Relaxed structures from a DFT study of GaEt3 adsorbed on TiN(111), with a full layer of O in the places of the next N, and H on one O in three

They can include metastable forms and reference structures, such as a clean host or a free molecule. Learned potentials proposed many of the starting structures, and made any amorphous part.

A slab (C6GaH19N36O24Ti48), relaxed in r2SCAN+rVV10 with the first 48 atoms held:
134
Lattice="10.3475 0 0 -5.1737 8.9612 0 0 0 31" pbc="T T F"
O 1.725 0 5
O 6.898 0 5
O -0.862 1.494 5
O 4.311 1.494 5
O 1.725 2.987 5
O 6.898 2.987 5
O -0.862 4.481 5
O 4.311 4.481 5
O -3.449 5.974 5
O 1.725 5.974 5
O -0.862 7.468 5
O 4.311 7.468 5
Ti 3.449 0 5.95
Ti 8.623 0 5.95
Ti 0.862 1.494 5.95
Ti 6.036 1.494 5.95
Ti -1.725 2.987 5.95
Ti 3.449 2.987 5.95
Ti 0.862 4.481 5.95
Ti 6.036 4.481 5.95
Ti -1.725 5.974 5.95
Ti 3.449 5.974 5.95
Ti -4.311 7.468 5.95
Ti 0.862 7.468 5.95
N 0 0 7.17
N 5.174 0 7.17
N 2.587 1.494 7.17
N 7.761 1.494 7.17
N 0 2.987 7.17
N 5.174 2.987 7.17
N -2.587 4.481 7.17
N 2.587 4.481 7.17
N 0 5.974 7.17
N 5.174 5.974 7.17
N -2.587 7.468 7.17
N 2.587 7.468 7.17
Ti 1.725 0 8.389
Ti 6.898 0 8.389
Ti -0.862 1.494 8.389
Ti 4.311 1.494 8.389
Ti 1.725 2.987 8.389
Ti 6.898 2.987 8.389
Ti -0.862 4.481 8.389
Ti 4.311 4.481 8.389
Ti -3.449 5.974 8.389
Ti 1.725 5.974 8.389
Ti -0.862 7.468 8.389
Ti 4.311 7.468 8.389
N 0.86 1.496 9.617
N 6.036 1.498 9.616
N -1.72 2.988 9.615
N 3.453 2.986 9.617
N 0.86 4.476 9.614
N 6.032 4.478 9.614
N -1.727 5.979 9.615
N 3.447 5.977 9.614
N -4.308 7.47 9.616
N 0.868 7.469 9.616
N -1.726 8.958 9.614
N 3.449 8.958 9.614
Ti 0 -0.001 10.839
Ti 5.173 0 10.836
Ti 2.581 1.49 10.841
Ti 7.765 1.49 10.841
Ti 2.588 4.479 10.834
Ti 7.759 4.478 10.834
Ti -0.001 5.975 10.832
Ti 5.172 5.979 10.839
Ti 0.001 2.984 10.861
Ti 5.175 2.989 10.854
Ti -2.589 7.472 10.861
Ti 2.593 7.472 10.862
N -0.856 1.5 12.072
N 4.317 1.503 12.069
N 1.714 2.988 12.068
N 6.885 2.987 12.069
N -0.857 4.472 12.067
N 4.317 4.467 12.069
N -3.443 5.979 12.064
N 1.729 5.982 12.066
N -0.874 7.468 12.068
N 4.3 7.469 12.07
N -3.445 8.952 12.072
N 1.729 8.951 12.068
Ti 8.656 0.062 13.25
Ti 0.902 1.436 13.248
Ti 3.489 5.904 13.248
Ti 5.966 7.462 13.237
Ti 3.49 0.069 13.258
Ti 6.084 1.425 13.253
Ti 3.366 2.982 13.256
Ti 8.545 2.989 13.251
Ti 0.904 4.55 13.259
Ti 6.073 4.555 13.258
Ti -1.684 5.908 13.256
Ti 0.784 7.469 13.255
O 5.173 0 14.266
O 2.586 1.486 14.274
O 7.765 1.494 14.269
O -0.004 2.998 14.347
O 2.585 4.477 14.267
O 7.757 4.478 14.264
O -0.001 5.971 14.262
O 5.168 5.972 14.268
O -2.587 7.466 14.346
O 5.174 2.985 14.383
O 2.584 7.459 14.35
O 5.176 8.947 14.386
H -0.01 2.948 15.319
H 5.174 2.983 15.347
H -2.668 7.531 15.313
H 2.658 7.474 15.317
H 7.088 0.074 16.323
H 6.829 5.943 16.295
Ga 5.214 8.877 16.531
H -0.921 2.317 16.701
H 0.875 2.375 16.696
H 3.472 6.899 16.718
H -2.528 8.37 16.749
C -0.006 1.839 17.076
C 3.598 7.887 17.184
C -3.462 7.97 17.172
C -3.461 6.439 17.268
C 2.281 8.669 17.286
H 1.477 8.082 17.739
H -2.572 6.053 17.776
H 6.014 6.096 17.83
H 7.593 0.599 17.903
H 3.916 7.619 18.202
H -3.429 8.372 18.194
C 0.003 1.938 18.607
H 0.927 1.533 19.024
H -0.085 2.97 18.958
H 9.525 1.375 19.05

A slab (C6GaH19N36O24Ti48), relaxed in r2SCAN+rVV10 with the first 48 atoms held:
134
Lattice="10.3475 0 0 -5.1737 8.9612 0 0 0 31" pbc="T T F"
O 1.725 0 5
O 6.898 0 5
O -0.862 1.494 5
O 4.311 1.494 5
O 1.725 2.987 5
O 6.898 2.987 5
O -0.862 4.481 5
O 4.311 4.481 5
O -3.449 5.974 5
O 1.725 5.974 5
O -0.862 7.468 5
O 4.311 7.468 5
Ti 3.449 0 5.95
Ti 8.623 0 5.95
Ti 0.862 1.494 5.95
Ti 6.036 1.494 5.95
Ti -1.725 2.987 5.95
Ti 3.449 2.987 5.95
Ti 0.862 4.481 5.95
Ti 6.036 4.481 5.95
Ti -1.725 5.974 5.95
Ti 3.449 5.974 5.95
Ti -4.311 7.468 5.95
Ti 0.862 7.468 5.95
N 0 0 7.17
N 5.174 0 7.17
N 2.587 1.494 7.17
N 7.761 1.494 7.17
N 0 2.987 7.17
N 5.174 2.987 7.17
N -2.587 4.481 7.17
N 2.587 4.481 7.17
N 0 5.974 7.17
N 5.174 5.974 7.17
N -2.587 7.468 7.17
N 2.587 7.468 7.17
Ti 1.725 0 8.389
Ti 6.898 0 8.389
Ti -0.862 1.494 8.389
Ti 4.311 1.494 8.389
Ti 1.725 2.987 8.389
Ti 6.898 2.987 8.389
Ti -0.862 4.481 8.389
Ti 4.311 4.481 8.389
Ti -3.449 5.974 8.389
Ti 1.725 5.974 8.389
Ti -0.862 7.468 8.389
Ti 4.311 7.468 8.389
N 0.859 1.496 9.617
N 6.034 1.499 9.616
N -1.721 2.99 9.616
N 3.453 2.987 9.615
N 0.862 4.477 9.614
N 6.033 4.479 9.614
N -1.725 5.978 9.615
N 3.449 5.978 9.617
N -4.308 7.467 9.617
N 0.868 7.468 9.615
N -1.728 8.957 9.614
N 3.447 8.958 9.613
Ti 5.174 -0.001 10.832
Ti 2.585 1.494 10.834
Ti 7.761 1.493 10.835
Ti 2.592 4.481 10.841
Ti 7.757 4.482 10.84
Ti -0.002 5.971 10.834
Ti 5.173 5.974 10.839
Ti 5.173 8.955 10.84
Ti 0.002 2.99 10.854
Ti 5.174 2.995 10.863
Ti -2.59 7.467 10.861
Ti 2.592 7.468 10.861
N -0.857 1.503 12.068
N 4.315 1.501 12.066
N 1.711 2.987 12.069
N 6.888 2.986 12.067
N -0.854 4.469 12.069
N 4.318 4.472 12.072
N -3.447 5.982 12.07
N 1.727 5.982 12.067
N -0.874 7.468 12.067
N 4.301 7.467 12.072
N -3.442 8.953 12.067
N 1.73 8.951 12.067
Ti 3.37 2.987 13.249
Ti -1.684 5.906 13.249
Ti 3.483 5.911 13.245
Ti 5.966 7.473 13.246
Ti 3.489 0.071 13.261
Ti 8.663 0.07 13.256
Ti 0.9 1.42 13.253
Ti 6.077 1.425 13.253
Ti 8.54 2.994 13.254
Ti 6.074 4.54 13.25
Ti 0.908 4.551 13.261
Ti 0.783 7.469 13.254
O 2.584 1.491 14.267
O 7.761 1.492 14.265
O 5.17 2.978 14.347
O -2.588 4.483 14.27
O 2.588 4.475 14.271
O -0.001 5.97 14.266
O -2.582 7.466 14.347
O 2.581 7.47 14.347
O -0.002 8.959 14.263
O 5.168 8.958 14.271
O -0.002 2.984 14.383
O 5.174 5.972 14.388
H -0.005 2.978 15.347
H 5.149 3.041 15.314
H -2.634 7.41 15.314
H 2.647 7.448 15.315
H 6.837 3.141 16.351
H 1.889 5.949 16.36
H -3.548 8.829 16.358
Ga 5.174 5.972 16.549
H 4.193 3.521 16.656
H -2.558 6.349 16.658
H 3.54 8.047 16.659
C 4.999 4.073 17.161
C -3.441 6.769 17.162
C 3.619 7.074 17.164
C 6.296 3.26 17.294
C 2.268 6.356 17.303
C -3.384 8.298 17.3
H 6.127 2.258 17.703
H 1.487 7.002 17.717
H -2.434 8.65 17.713
H 6.99 3.77 17.966
H 2.367 5.498 17.971
H -4.176 8.642 17.97
H 4.584 4.216 18.169
H -3.359 6.334 18.168
H 3.954 7.362 18.17

A slab (C6GaH19N36O24Ti48), relaxed in r2SCAN+rVV10 with the first 48 atoms held:
134
Lattice="10.3475 0 0 -5.1737 8.9612 0 0 0 31" pbc="T T F"
O 1.725 0 5
O 6.898 0 5
O -0.862 1.494 5
O 4.311 1.494 5
O 1.725 2.987 5
O 6.898 2.987 5
O -0.862 4.481 5
O 4.311 4.481 5
O -3.449 5.974 5
O 1.725 5.974 5
O -0.862 7.468 5
O 4.311 7.468 5
Ti 3.449 0 5.95
Ti 8.623 0 5.95
Ti 0.862 1.494 5.95
Ti 6.036 1.494 5.95
Ti -1.725 2.987 5.95
Ti 3.449 2.987 5.95
Ti 0.862 4.481 5.95
Ti 6.036 4.481 5.95
Ti -1.725 5.974 5.95
Ti 3.449 5.974 5.95
Ti -4.311 7.468 5.95
Ti 0.862 7.468 5.95
N 0 0 7.17
N 5.174 0 7.17
N 2.587 1.494 7.17
N 7.761 1.494 7.17
N 0 2.987 7.17
N 5.174 2.987 7.17
N -2.587 4.481 7.17
N 2.587 4.481 7.17
N 0 5.974 7.17
N 5.174 5.974 7.17
N -2.587 7.468 7.17
N 2.587 7.468 7.17
Ti 1.725 0 8.389
Ti 6.898 0 8.389
Ti -0.862 1.494 8.389
Ti 4.311 1.494 8.389
Ti 1.725 2.987 8.389
Ti 6.898 2.987 8.389
Ti -0.862 4.481 8.389
Ti 4.311 4.481 8.389
Ti -3.449 5.974 8.389
Ti 1.725 5.974 8.389
Ti -0.862 7.468 8.389
Ti 4.311 7.468 8.389
N 0.859 1.496 9.617
N 6.034 1.499 9.615
N -1.721 2.99 9.616
N 3.453 2.987 9.615
N 0.863 4.476 9.614
N 6.033 4.479 9.614
N -1.726 5.978 9.615
N 3.449 5.978 9.617
N -4.309 7.467 9.617
N 0.868 7.468 9.615
N -1.728 8.957 9.613
N 3.447 8.958 9.613
Ti 5.174 -0.001 10.83
Ti 2.585 1.494 10.832
Ti 7.762 1.493 10.834
Ti 2.593 4.481 10.842
Ti 7.757 4.482 10.841
Ti -0.002 5.971 10.833
Ti 5.173 5.974 10.841
Ti 5.173 8.955 10.84
Ti 0.002 2.99 10.855
Ti 5.175 2.995 10.863
Ti -2.59 7.468 10.861
Ti 2.592 7.468 10.861
N -0.858 1.503 12.068
N 4.315 1.501 12.064
N 1.711 2.986 12.07
N 6.889 2.986 12.067
N -0.854 4.469 12.07
N 4.319 4.472 12.073
N -3.446 5.982 12.071
N 1.727 5.981 12.066
N -0.874 7.468 12.065
N 4.3 7.467 12.072
N -3.443 8.953 12.067
N 1.731 8.951 12.065
Ti 6.077 1.425 13.25
Ti 3.369 2.987 13.249
Ti -1.683 5.907 13.249
Ti 3.484 5.911 13.245
Ti 5.965 7.472 13.247
Ti 3.49 0.071 13.257
Ti 8.662 0.07 13.256
Ti 0.9 1.42 13.254
Ti 8.539 2.994 13.255
Ti 6.074 4.542 13.251
Ti 0.909 4.552 13.262
Ti 0.783 7.47 13.25
O 2.584 1.489 14.266
O 7.759 1.493 14.265
O 5.17 2.975 14.344
O -2.586 4.483 14.271
O 2.588 4.474 14.271
O 0.001 5.972 14.265
O -2.58 7.468 14.344
O 2.578 7.47 14.344
O -0.002 8.959 14.26
O 5.167 8.959 14.271
O -0.002 2.984 14.383
O 5.174 5.973 14.386
H -0.005 2.977 15.347
H 5.177 3.017 15.312
H -2.631 7.448 15.312
H 2.614 7.431 15.312
H 3.669 3.133 16.492
H 6.339 3.622 16.521
H -1.945 6.103 16.492
H 2.553 6.146 16.532
H -3.709 8.165 16.529
H 3.452 8.706 16.489
Ga 5.177 5.978 16.573
C 5.561 4.097 17.134
C 3.357 6.586 17.137
C -3.733 7.25 17.136
C 4.336 3.196 17.359
C -2.339 6.64 17.362
C 3.186 8.098 17.36
H 4.605 2.172 17.64
H -1.591 7.384 17.655
H 2.167 8.373 17.654
H 6.066 4.233 18.099
H 3.229 6.082 18.104
H -4.105 7.614 18.102
H 3.717 3.598 18.163
H -2.381 5.895 18.159
H 3.851 8.436 18.157

A slab (C6GaH19N36O24Ti48), relaxed in r2SCAN+rVV10 with the first 48 atoms held:
134
Lattice="10.3475 0 0 -5.1737 8.9612 0 0 0 31" pbc="T T F"
O 1.725 0 5
O 6.898 0 5
O -0.862 1.494 5
O 4.311 1.494 5
O 1.725 2.987 5
O 6.898 2.987 5
O -0.862 4.481 5
O 4.311 4.481 5
O -3.449 5.974 5
O 1.725 5.974 5
O -0.862 7.468 5
O 4.311 7.468 5
Ti 3.449 0 5.95
Ti 8.623 0 5.95
Ti 0.862 1.494 5.95
Ti 6.036 1.494 5.95
Ti -1.725 2.987 5.95
Ti 3.449 2.987 5.95
Ti 0.862 4.481 5.95
Ti 6.036 4.481 5.95
Ti -1.725 5.974 5.95
Ti 3.449 5.974 5.95
Ti -4.311 7.468 5.95
Ti 0.862 7.468 5.95
N 0 0 7.17
N 5.174 0 7.17
N 2.587 1.494 7.17
N 7.761 1.494 7.17
N 0 2.987 7.17
N 5.174 2.987 7.17
N -2.587 4.481 7.17
N 2.587 4.481 7.17
N 0 5.974 7.17
N 5.174 5.974 7.17
N -2.587 7.468 7.17
N 2.587 7.468 7.17
Ti 1.725 0 8.389
Ti 6.898 0 8.389
Ti -0.862 1.494 8.389
Ti 4.311 1.494 8.389
Ti 1.725 2.987 8.389
Ti 6.898 2.987 8.389
Ti -0.862 4.481 8.389
Ti 4.311 4.481 8.389
Ti -3.449 5.974 8.389
Ti 1.725 5.974 8.389
Ti -0.862 7.468 8.389
Ti 4.311 7.468 8.389
N 0.86 1.499 9.616
N 6.033 1.496 9.617
N -1.721 2.987 9.615
N 3.453 2.99 9.616
N 0.86 4.479 9.615
N 6.036 4.477 9.615
N -1.724 5.978 9.617
N 3.448 5.978 9.615
N -4.306 7.467 9.615
N 0.865 7.467 9.617
N -1.727 8.958 9.613
N 3.446 8.957 9.614
Ti 2.588 1.493 10.834
Ti 7.759 1.495 10.833
Ti -2.581 4.48 10.842
Ti 2.583 4.483 10.841
Ti -0.001 5.973 10.84
Ti 5.171 5.971 10.834
Ti -5.173 8.96 10.831
Ti 0 8.956 10.839
Ti 0 2.996 10.863
Ti 5.175 2.99 10.855
Ti -2.582 7.468 10.86
Ti 2.583 7.468 10.861
N -0.859 1.502 12.065
N 4.316 1.504 12.068
N 1.715 2.986 12.067
N 6.885 2.987 12.071
N -0.855 4.471 12.073
N 4.319 4.469 12.07
N -3.447 5.981 12.065
N 1.726 5.982 12.072
N -0.873 7.467 12.07
N 4.3 7.468 12.066
N -3.443 8.951 12.066
N 1.731 8.954 12.066
Ti 0.903 1.425 13.25
Ti -1.692 5.911 13.241
Ti 3.49 5.908 13.249
Ti 0.792 7.474 13.244
Ti 3.488 0.07 13.255
Ti 8.662 0.071 13.258
Ti 6.074 1.42 13.254
Ti 3.365 2.995 13.255
Ti 8.544 2.988 13.254
Ti 0.898 4.54 13.252
Ti 6.082 4.552 13.262
Ti 5.957 7.47 13.253
O 2.586 1.493 14.263
O 7.758 1.489 14.267
O -0.001 2.971 14.346
O 2.585 4.482 14.271
O 7.762 4.476 14.272
O 5.174 5.971 14.266
O -2.592 7.469 14.343
O 2.59 7.47 14.348
O -0.005 8.959 14.271
O 5.172 8.959 14.26
O 5.171 2.984 14.383
O -0.005 5.981 14.387
H 0.01 3.012 15.318
H 5.169 2.977 15.347
H -2.531 7.406 15.31
H 2.53 7.445 15.315
H 3.201 5.923 16.37
H -1.698 8.891 16.394
Ga -0.054 6.017 16.545
H 1.586 8.066 16.649
H -0.786 3.53 16.737
H 1.007 3.644 16.684
H -2.676 6.406 16.662
C 0.09 4.098 17.085
C -1.786 6.817 17.162
C 1.506 7.102 17.173
C 2.856 6.379 17.303
C -1.845 8.342 17.329
H 3.655 7.035 17.663
H -2.793 8.68 17.759
H 2.774 5.553 18.012
H -1.048 8.677 17.995
H -1.862 6.365 18.161
H 1.184 7.408 18.177
C 0.125 4.007 18.616
H 0.256 2.981 18.97
H 0.943 4.599 19.035
H -0.801 4.384 19.056

A slab (C6GaH19N36O24Ti48), relaxed in r2SCAN+rVV10 with the first 48 atoms held:
134
Lattice="10.3475 0 0 -5.1737 8.9612 0 0 0 31" pbc="T T F"
O 1.725 0 5
O 6.898 0 5
O -0.862 1.494 5
O 4.311 1.494 5
O 1.725 2.987 5
O 6.898 2.987 5
O -0.862 4.481 5
O 4.311 4.481 5
O -3.449 5.974 5
O 1.725 5.974 5
O -0.862 7.468 5
O 4.311 7.468 5
Ti 3.449 0 5.95
Ti 8.623 0 5.95
Ti 0.862 1.494 5.95
Ti 6.036 1.494 5.95
Ti -1.725 2.987 5.95
Ti 3.449 2.987 5.95
Ti 0.862 4.481 5.95
Ti 6.036 4.481 5.95
Ti -1.725 5.974 5.95
Ti 3.449 5.974 5.95
Ti -4.311 7.468 5.95
Ti 0.862 7.468 5.95
N 0 0 7.17
N 5.174 0 7.17
N 2.587 1.494 7.17
N 7.761 1.494 7.17
N 0 2.987 7.17
N 5.174 2.987 7.17
N -2.587 4.481 7.17
N 2.587 4.481 7.17
N 0 5.974 7.17
N 5.174 5.974 7.17
N -2.587 7.468 7.17
N 2.587 7.468 7.17
Ti 1.725 0 8.389
Ti 6.898 0 8.389
Ti -0.862 1.494 8.389
Ti 4.311 1.494 8.389
Ti 1.725 2.987 8.389
Ti 6.898 2.987 8.389
Ti -0.862 4.481 8.389
Ti 4.311 4.481 8.389
Ti -3.449 5.974 8.389
Ti 1.725 5.974 8.389
Ti -0.862 7.468 8.389
Ti 4.311 7.468 8.389
N 0.861 1.497 9.615
N 6.035 1.498 9.616
N -1.72 2.988 9.616
N 3.454 2.988 9.616
N 0.861 4.477 9.614
N 6.033 4.477 9.614
N -1.726 5.978 9.615
N 3.447 5.978 9.617
N -4.308 7.468 9.615
N 0.867 7.469 9.616
N -1.726 8.958 9.613
N 3.447 8.958 9.614
Ti 5.172 0.001 10.838
Ti 10.346 -0.001 10.837
Ti 2.587 1.494 10.837
Ti 7.761 1.493 10.84
Ti 2.586 4.479 10.841
Ti 7.76 4.479 10.837
Ti 0 5.974 10.837
Ti 5.172 5.976 10.838
Ti 0.002 2.988 10.858
Ti 5.174 2.989 10.859
Ti -2.585 7.468 10.855
Ti 2.589 7.47 10.859
N -0.859 1.502 12.067
N 4.317 1.502 12.069
N 1.712 2.989 12.069
N 6.885 2.987 12.071
N -0.856 4.47 12.069
N 4.317 4.471 12.072
N -3.444 5.981 12.067
N 1.73 5.983 12.07
N -0.874 7.467 12.068
N 4.298 7.467 12.071
N -3.443 8.951 12.064
N 1.731 8.951 12.071
Ti 0.9 1.429 13.239
Ti 8.543 2.988 13.25
Ti 5.958 7.468 13.247
Ti 3.489 0.068 13.252
Ti 8.667 0.068 13.257
Ti 6.078 1.425 13.255
Ti 3.369 2.983 13.25
Ti 0.903 4.552 13.259
Ti 6.077 4.552 13.261
Ti -1.684 5.905 13.25
Ti 3.489 5.905 13.256
Ti 0.782 7.468 13.253
O 5.169 -0.001 14.274
O 2.578 1.477 14.283
O 7.761 1.49 14.271
O 2.585 4.475 14.273
O 7.76 4.479 14.27
O -0.002 5.972 14.27
O 5.174 5.975 14.275
O -5.161 8.96 14.281
O -0.004 2.987 14.383
O 5.173 2.989 14.377
O -2.588 7.462 14.362
O 2.582 7.467 14.379
H -0.021 2.989 15.348
H 5.13 2.987 15.342
H -2.592 7.466 15.328
H 2.597 7.501 15.344
H 9.178 1.442 16.361
H 1.955 3.185 16.368
H 4.117 1.781 16.534
H 4.185 7.837 16.509
H -1.168 8.239 16.501
H -3.666 7.336 16.822
Ga 1.216 0.885 17.163
C 9.584 0.915 17.23
C 2.223 2.583 17.242
H 4.239 3.429 17.21
H 2.696 8.512 17.226
C 3.745 2.454 17.313
C 3.791 8.479 17.304
C -1.625 7.89 17.432
C -3.149 8.061 17.468
H -1.324 6.847 17.569
H 9.285 1.51 18.101
H 1.849 3.143 18.109
H 4.024 7.979 18.247
H -1.154 8.47 18.228
H 4.076 2.034 18.265
H -3.517 7.787 18.467

A slab (C6GaH19N36O24Ti48), relaxed in rev-vdW-DF2 with the first 48 atoms held:
134
Lattice="10.362 0 0 -5.181 8.9737 0 0 0 31.0434" pbc="T T F"
O 1.727 0 5.007
O 6.908 0 5.007
O -0.863 1.496 5.007
O 4.317 1.496 5.007
O 1.727 2.991 5.007
O 6.908 2.991 5.007
O -0.863 4.487 5.007
O 4.317 4.487 5.007
O -3.454 5.982 5.007
O 1.727 5.982 5.007
O -0.863 7.479 5.007
O 4.317 7.479 5.007
Ti 3.454 0 5.958
Ti 8.635 0 5.958
Ti 0.863 1.496 5.958
Ti 6.045 1.496 5.958
Ti -1.727 2.991 5.958
Ti 3.454 2.991 5.958
Ti 0.863 4.487 5.958
Ti 6.045 4.487 5.958
Ti -1.727 5.982 5.958
Ti 3.454 5.982 5.958
Ti -4.317 7.479 5.958
Ti 0.863 7.479 5.958
N 0 0 7.18
N 5.181 0 7.18
N 2.591 1.496 7.18
N 7.772 1.496 7.18
N 0 2.991 7.18
N 5.181 2.991 7.18
N -2.591 4.487 7.18
N 2.591 4.487 7.18
N 0 5.982 7.18
N 5.181 5.982 7.18
N -2.591 7.479 7.18
N 2.591 7.479 7.18
Ti 1.727 0 8.401
Ti 6.908 0 8.401
Ti -0.863 1.496 8.401
Ti 4.317 1.496 8.401
Ti 1.727 2.991 8.401
Ti 6.908 2.991 8.401
Ti -0.863 4.487 8.401
Ti 4.317 4.487 8.401
Ti -3.454 5.982 8.401
Ti 1.727 5.982 8.401
Ti -0.863 7.479 8.401
Ti 4.317 7.479 8.401
N 0.861 1.498 9.63
N 6.045 1.5 9.629
N -1.723 2.993 9.629
N 3.457 2.99 9.63
N 0.861 4.482 9.628
N 6.041 4.485 9.627
N -1.73 5.988 9.629
N 3.451 5.986 9.628
N -4.314 7.48 9.629
N 0.869 7.48 9.629
N -1.728 8.971 9.627
N 3.454 8.971 9.627
Ti 2.592 4.486 10.849
Ti 7.77 4.485 10.849
Ti -0.001 5.984 10.847
Ti 0 0 10.854
Ti 5.179 0.001 10.851
Ti 2.586 1.493 10.855
Ti 7.776 1.494 10.856
Ti 0.001 2.989 10.876
Ti 5.182 2.993 10.869
Ti 5.179 5.987 10.853
Ti -2.593 7.483 10.875
Ti 2.595 7.482 10.876
N -0.858 1.503 12.086
N 4.323 1.505 12.083
N 1.716 2.991 12.083
N 6.894 2.992 12.084
N -0.859 4.478 12.082
N 4.323 4.473 12.083
N -3.448 5.988 12.079
N 1.731 5.991 12.08
N -0.875 7.479 12.083
N 4.306 7.479 12.083
N -3.45 8.965 12.086
N 1.732 8.964 12.082
Ti 3.493 0.069 13.273
Ti 8.67 0.062 13.268
Ti 0.9 1.435 13.267
Ti 6.09 1.428 13.27
Ti 3.37 2.986 13.273
Ti 8.557 2.992 13.267
Ti 0.904 4.556 13.274
Ti 6.081 4.561 13.274
Ti -1.687 5.917 13.273
Ti 3.492 5.913 13.263
Ti 0.785 7.479 13.272
Ti 5.973 7.473 13.256
O 5.179 0 14.292
O 2.588 1.489 14.301
O 7.774 1.495 14.296
O 2.588 4.484 14.293
O 7.767 4.484 14.291
O -0.002 5.98 14.29
O 5.174 5.981 14.293
O -0.004 3.002 14.373
O 5.18 2.989 14.409
O -2.593 7.478 14.375
O 2.588 7.47 14.375
O 5.181 8.957 14.407
H -0.008 2.961 15.356
H 5.18 2.986 15.383
H -2.668 7.545 15.352
H 2.667 7.476 15.352
H 7.085 0.12 16.392
H 6.793 5.888 16.363
Ga 5.208 8.857 16.637
H -0.902 2.307 16.744
H 0.912 2.331 16.72
H 3.403 6.905 16.776
H -2.538 8.299 16.826
C 0.017 1.833 17.138
C -3.506 6.375 17.348
C -3.481 7.91 17.263
C 3.55 7.889 17.265
C 2.254 8.71 17.363
H 1.424 8.135 17.808
H -2.615 5.969 17.857
H 5.974 6.038 17.914
H 7.591 0.624 17.996
H 3.857 7.592 18.286
H -3.429 8.315 18.292
C 0.037 1.993 18.666
H -0.011 3.05 18.977
H -0.813 1.478 19.14
H 0.955 1.569 19.101

A slab (C6GaH19N36O24Ti48), relaxed in vdW-DF2 with the first 48 atoms held:
134
Lattice="10.6041 0 0 -5.3021 9.1834 0 0 0 31.7688" pbc="T T F"
O 1.768 0 5.124
O 7.069 0 5.124
O -0.883 1.531 5.124
O 4.418 1.531 5.124
O 1.768 3.061 5.124
O 7.069 3.061 5.124
O -0.883 4.592 5.124
O 4.418 4.592 5.124
O -3.535 6.122 5.124
O 1.768 6.122 5.124
O -0.883 7.653 5.124
O 4.418 7.653 5.124
Ti 3.534 0 6.098
Ti 8.837 0 6.098
Ti 0.883 1.531 6.098
Ti 6.186 1.531 6.098
Ti -1.768 3.061 6.098
Ti 3.534 3.061 6.098
Ti 0.883 4.592 6.098
Ti 6.186 4.592 6.098
Ti -1.768 6.122 6.098
Ti 3.534 6.122 6.098
Ti -4.418 7.653 6.098
Ti 0.883 7.653 6.098
N 0 0 7.348
N 5.302 0 7.348
N 2.651 1.531 7.348
N 7.953 1.531 7.348
N 0 3.061 7.348
N 5.302 3.061 7.348
N -2.651 4.592 7.348
N 2.651 4.592 7.348
N 0 6.122 7.348
N 5.302 6.122 7.348
N -2.651 7.653 7.348
N 2.651 7.653 7.348
Ti 1.768 0 8.597
Ti 7.069 0 8.597
Ti -0.883 1.531 8.597
Ti 4.418 1.531 8.597
Ti 1.768 3.061 8.597
Ti 7.069 3.061 8.597
Ti -0.883 4.592 8.597
Ti 4.418 4.592 8.597
Ti -3.535 6.122 8.597
Ti 1.768 6.122 8.597
Ti -0.883 7.653 8.597
Ti 4.418 7.653 8.597
N 0.882 1.534 9.854
N 6.186 1.536 9.853
N -1.762 3.062 9.852
N 3.539 3.06 9.853
N 0.881 4.586 9.85
N 6.182 4.588 9.851
N -1.77 6.128 9.851
N 3.533 6.127 9.851
N -4.414 7.655 9.853
N 0.89 7.655 9.851
N -1.77 9.179 9.851
N 3.534 9.18 9.851
Ti 5.301 0.001 11.093
Ti 2.646 1.528 11.101
Ti 7.956 1.528 11.101
Ti 0.002 3.06 11.136
Ti 5.304 3.064 11.131
Ti 2.654 4.591 11.092
Ti 7.952 4.588 11.093
Ti -0.001 6.122 11.089
Ti 5.301 6.126 11.099
Ti -2.652 7.657 11.135
Ti 2.656 7.658 11.136
Ti -5.302 9.182 11.102
N -0.878 1.535 12.37
N 4.423 1.538 12.365
N 1.759 3.061 12.365
N 7.058 3.061 12.366
N -0.879 4.583 12.36
N 4.424 4.58 12.366
N -3.531 6.127 12.362
N 1.772 6.129 12.359
N -0.894 7.654 12.361
N 4.409 7.655 12.369
N -3.532 9.175 12.37
N 1.772 9.176 12.364
Ti 3.582 0.083 13.586
Ti 8.886 0.076 13.588
Ti 0.925 1.453 13.584
Ti 6.238 1.45 13.581
Ti 3.438 3.059 13.585
Ti 8.745 3.062 13.58
Ti 0.932 4.674 13.583
Ti 6.232 4.677 13.588
Ti -1.719 6.043 13.576
Ti 3.583 6.042 13.576
Ti 0.79 7.655 13.576
Ti 6.098 7.656 13.577
O 2.651 1.525 14.612
O 7.955 1.531 14.608
O 2.648 4.59 14.604
O 7.951 4.591 14.602
O -0.001 6.12 14.599
O 5.297 6.119 14.607
O -0.001 9.181 14.603
O -0.002 3.075 14.693
O 5.302 3.059 14.722
O -2.642 7.647 14.693
O 2.641 7.642 14.694
O 5.301 9.172 14.691
H -0.004 3.071 15.667
H 5.301 3.055 15.693
H 2.649 7.623 15.666
H -2.642 7.662 15.665
H 7.417 0.256 16.843
H 6.749 6.129 16.814
H 0.949 2.345 17.16
H -0.844 2.358 17.196
H 3.494 7.202 17.201
H -2.689 8.466 17.236
Ga 5.339 9.085 17.336
C 0.059 1.918 17.637
C -3.62 6.535 17.801
C -3.547 8.082 17.805
C 3.603 8.114 17.803
C 2.32 8.981 17.814
H -2.681 6.078 18.132
H 1.434 8.405 18.103
H 7.722 0.619 18.529
H 6.197 6.189 18.477
H 3.794 7.733 18.816
H -3.352 8.431 18.828
C 0.09 2.232 19.155
H 0.092 3.309 19.349
H 0.982 1.815 19.63
H -0.782 1.813 19.667
